Relaxed point defects in Sr5Ta4O15 (P-3m1)

Each is one defect in a periodic cell, named by the atoms that it adds and removes. Nearby atoms may have rearranged, and its site needn't be the most stable one. Unless it was free, the lattice is the bulk crystal's, which may come from another functional.

F in place of one O atom (FO44Sr15Ta12, charge +1), loosely relaxed in HSE06:
72
Lattice="8.4917 4.9027 0 0 9.8054 0 0 0 11.538" pbc="T T T"
O 5.551 4.869 0.023
O 2.74 9.777 0.018
O 8.386 9.769 0.004
O 1.274 2.407 0.146
O 4.137 7.359 0.162
O 6.932 12.206 0.157
Ta 2.789 1.654 1.161
Ta 0.009 6.525 1.203
Ta 5.669 6.527 1.204
O 1.588 5.814 2.111
O 7.253 5.807 2.098
O 4.455 10.747 2.117
O 2.792 3.305 2.163
O 5.677 8.192 2.243
O 8.457 13.092 2.191
O 4.406 5.62 2.34
O 1.607 10.513 2.347
O 7.285 10.452 2.356
Sr 0.012 3.256 2.487
Sr 5.649 3.332 2.528
Sr 2.775 8.138 2.55
Ta 5.561 9.9 3.497
Ta 2.814 4.896 3.649
Ta 8.488 4.919 3.645
O 1.202 4.36 4.425
O 6.899 4.354 4.433
O 4.1 9.266 4.418
O 0.203 1.669 4.478
O 4.037 3.786 4.501
O 3.077 6.529 4.499
F 6.873 8.695 4.523
O 1.236 8.753 4.523
O 5.961 11.41 4.461
Sr 2.766 1.629 5.113
Sr 5.613 6.47 5.121
Sr 0.017 6.566 5.109
Sr 2.815 8.174 6.433
Sr 5.637 13.045 6.413
Sr 0.018 3.249 6.479
O 4.394 5.426 7.025
O 5.316 8.171 7.022
O 7.216 10.327 6.974
O 1.542 10.357 7.02
O 2.474 3.271 7.067
O 1.574 5.995 7.112
O 7.223 5.994 7.103
O 4.388 10.881 7.069
O 8.128 13.076 7.069
Ta 2.85 4.893 7.899
Ta 0.005 9.798 7.895
Ta 5.674 9.793 7.857
Sr 0.004 6.537 8.969
Sr 5.664 6.536 8.97
Sr 2.84 11.431 8.962
O 1.418 8.85 9.243
O 7.077 8.847 9.213
O 4.241 3.938 9.255
O 5.881 11.397 9.324
O 0.218 1.591 9.35
O 1.44 4.18 9.426
O 7.104 4.182 9.438
O 3.064 6.486 9.363
O 4.272 9.079 9.402
Ta 2.837 8.152 10.332
Ta 8.481 8.159 10.317
Ta 5.669 13.047 10.333
O 1.306 7.305 11.41
O 6.955 7.322 11.405
O 4.13 12.189 11.407
Sr 2.861 4.926 11.526
Sr 0.016 9.79 11.525
Sr 5.688 9.799 11.475

F in place of one O atom (FO44Sr15Ta12, atomic moments summing to 0.8 μB), loosely relaxed in HSE06:
72
Lattice="8.4917 4.9027 0 0 9.8054 0 0 0 11.538" pbc="T T T"
O 5.539 4.847 0.035
O 2.723 9.722 0.013
O 1.229 2.446 0.152
O 4.129 7.318 0.167
O 6.899 12.21 0.186
Ta 2.8 1.639 1.156
Ta 0.004 6.526 1.196
Ta 5.667 6.534 1.202
O 2.792 3.389 2.147
O 7.28 5.815 2.079
O 1.591 5.857 2.104
O 5.703 8.195 2.237
O 4.487 10.758 2.151
O 8.455 13.105 2.182
O 4.445 5.637 2.38
O 7.312 10.443 2.378
O 1.618 10.517 2.363
Sr 0.036 3.248 2.476
Sr 5.629 3.323 2.528
Sr 2.783 8.14 2.56
Ta 5.577 9.903 3.491
Ta 2.812 4.871 3.628
Ta 8.481 4.922 3.632
O 1.202 4.349 4.422
O 6.886 4.372 4.422
O 4.124 9.246 4.426
O 0.207 1.666 4.476
O 4.03 3.782 4.525
O 3.06 6.523 4.487
F 6.893 8.689 4.542
O 1.229 8.754 4.519
O 5.983 11.418 4.473
Sr 2.777 1.619 5.114
Sr 5.594 6.489 5.101
Sr 0.023 6.551 5.101
Sr 2.81 8.168 6.437
Sr 5.641 13.055 6.413
Sr 0.021 3.231 6.488
O 4.384 5.447 7.012
O 5.314 8.173 7.021
O 7.222 10.318 6.97
O 1.531 10.368 7.003
O 2.475 3.277 7.076
O 1.569 5.991 7.106
O 7.211 5.972 7.097
O 4.397 10.88 7.085
O 8.118 13.073 7.061
Ta 2.854 4.909 7.91
Ta 0.01 9.791 7.9
Ta 5.691 9.787 7.871
Sr 0.016 6.537 8.977
Sr 5.667 6.547 8.974
Sr 2.842 11.435 8.959
O 4.263 3.924 9.225
O 1.43 8.822 9.188
O 7.073 8.832 9.198
O 0.216 1.583 9.331
O 5.907 11.389 9.331
O 1.441 4.174 9.429
O 3.069 6.457 9.367
O 4.275 9.07 9.405
O 7.117 4.176 9.452
Ta 0.003 3.247 10.338
Ta 2.835 8.161 10.349
Ta 5.669 13.046 10.341
O 1.274 7.299 11.38
O 6.934 7.315 11.381
O 4.113 12.176 11.369
Sr 2.857 4.915 11.53
Sr 0.04 9.8 11.526
Sr 5.673 9.808 11.478
O 8.341 9.801 11.523
